Relaxed surfaces of ZnSi2Se (R3m)

Miller indices refer to the conventional cell with roughly a = 3.9 Å, c = 19.2 Å. A slab's termination, or an adsorbate's site, needn't be the most stable one. Unless it was free, the lattice is the bulk crystal's, which may come from another functional.

A (01-12) slab (5 Se, 10 Si and 5 Zn atoms), relaxed in r2SCAN with the first 4 atoms held:
20
Lattice="3.8945 0 0 0 6.8994 0 0 0 27.5163" pbc="T T F"
Si 0 0.067 13.347
Zn 1.947 3.648 13.393
Se 0 2.311 14.121
Si 1.947 5.9 14.169
Si 0 2.088 6.85
Zn 1.947 5.815 7.459
Se 0 4.391 7.626
Si 1.947 1.219 7.84
Zn 0 4.771 10.134
Si 1.947 1.191 10.198
Se 1.947 3.446 10.915
Si 0 0.111 10.985
Si 1.947 5.859 16.523
Zn 0 2.521 16.608
Se 1.947 1.177 17.326
Si 0 4.788 17.364
Zn 1.947 1.411 19.808
Si 0 5.046 19.761
Si 1.947 3.803 20.023
Se 0 0.234 20.755

A (11-20) slab (7 Se, 14 Si and 7 Zn atoms), relaxed in r2SCAN:
28
Lattice="6.7455 0 0 2.2485 6.5227 0 0 0 25.6236" pbc="T T F"
Si 6.883 2.536 6.756
Se 4.54 5.423 6.786
Zn 0.287 0.247 7.397
Si 4.839 3.265 7.51
Zn 5.557 6.509 8.815
Si 3.235 2.372 8.939
Si 7.74 3.166 8.865
Se 7.812 5.535 8.906
Se 4.43 5.502 10.826
Zn 6.677 0.04 10.872
Si 6.693 2.425 10.855
Si 4.431 3.124 10.878
Zn 3.28 0.003 12.812
Si 3.278 2.39 12.812
Si 7.791 3.167 12.812
Se 7.8 5.537 12.812
Si 4.431 3.124 14.746
Zn 6.677 0.04 14.751
Si 6.693 2.425 14.768
Se 4.43 5.502 14.797
Si 3.235 2.372 16.685
Se 7.812 5.535 16.718
Si 7.74 3.166 16.758
Zn 5.557 6.509 16.808
Si 4.839 3.265 18.113
Zn 0.287 0.247 18.226
Se 4.54 5.423 18.837
Si 6.883 2.536 18.868

A (01-15) slab (6 Se, 12 Si and 6 Zn atoms), relaxed in r2SCAN with the first 8 atoms held:
24
Lattice="3.8945 0 0 1.9473 8.6107 0 0 0 28.2696" pbc="T T F"
Zn 1.947 4.244 12.08
Se 3.895 2.732 12.261
Si 3.895 7.343 13.266
Si 1.947 6.049 13.635
Zn 3.895 2.042 14.635
Se 1.947 0.53 14.816
Si 1.947 5.141 15.821
Si 3.895 3.847 16.19
Se 3.895 7.019 6.912
Zn 1.947 8.343 7.334
Si 3.895 1.787 8.535
Si 1.947 3.011 8.515
Zn 3.895 6.562 9.297
Se 1.947 4.978 9.691
Si 3.895 0.913 10.767
Si 3.895 8.209 11.059
Zn 3.895 8.331 17.195
Se 1.947 6.821 17.477
Si 3.895 2.977 18.37
Si 1.947 1.695 18.56
Zn 1.947 5.805 19.907
Se 3.895 4.394 20.203
Si 1.948 0.324 20.388
Si 1.948 7.901 21.038

A (01-18) slab (7 Se, 14 Si and 7 Zn atoms), relaxed in r2SCAN with the first 12 atoms held:
28
Lattice="3.8945 0 0 0 11.1103 0 0 0 25.9921" pbc="T T F"
Se 0 1.624 10.93
Si 0 7.266 11.05
Si 1.947 8.61 10.989
Zn 1.947 3.137 11.102
Se 1.947 10.004 12.91
Si 1.947 4.536 13.03
Si 0 5.88 12.969
Zn 0 0.407 13.082
Si 1.947 3.15 14.949
Se 0 7.274 14.89
Si 0 1.805 15.01
Zn 1.947 8.787 15.062
Se 0 7.043 6.694
Si 0 1.516 7.062
Zn 1.947 8.264 7.395
Si 1.947 2.569 7.766
Zn 0 6.133 8.932
Si 0 0.162 9.009
Se 1.947 4.499 8.958
Si 1.947 9.951 9.062
Si 0 0.423 16.929
Se 1.947 4.558 16.874
Si 1.947 10.225 16.964
Zn 0 6.125 17.153
Zn 1.947 2.786 18.444
Si 1.947 8.437 18.422
Se 0 1.568 19.058
Si 0 7.379 19.164

A (0001) slab (8 Se, 16 Si and 8 Zn atoms), relaxed in r2SCAN with the first 8 atoms held:
32
Lattice="3.8945 0 0 0 13.491 0 0 0 28.0126" pbc="T T F"
Se 0 2.249 13.493
Se 1.947 5.621 13.493
Se 0 8.994 13.493
Se 1.947 12.367 13.493
Zn 0 0 14.52
Zn 1.947 3.373 14.52
Zn 0 6.746 14.52
Zn 1.947 10.118 14.52
Se 1.947 10.162 6.607
Se 0 0.057 6.777
Zn 0 11.278 7.726
Zn 1.947 0.599 8.019
Zn 1.947 8.695 8.308
Si 0 11.215 10.247
Si 0 4.414 10.346
Si 1.947 1.069 10.355
Si 1.947 7.818 10.459
Si 1.947 5.517 11.034
Si 0 2.181 11.075
Si 0 9.009 11.107
Si 1.947 12.308 11.059
Si 0 0.042 16.9
Si 1.947 3.362 16.908
Si 0 6.639 16.947
Si 1.947 10.093 16.965
Si 1.947 7.807 17.327
Si 0 11.264 17.341
Si 1.947 1.121 17.693
Si 0 4.422 17.791
Se 1.947 0.897 20.055
Se 0 4.665 20.064
Zn 0 2.344 20.191
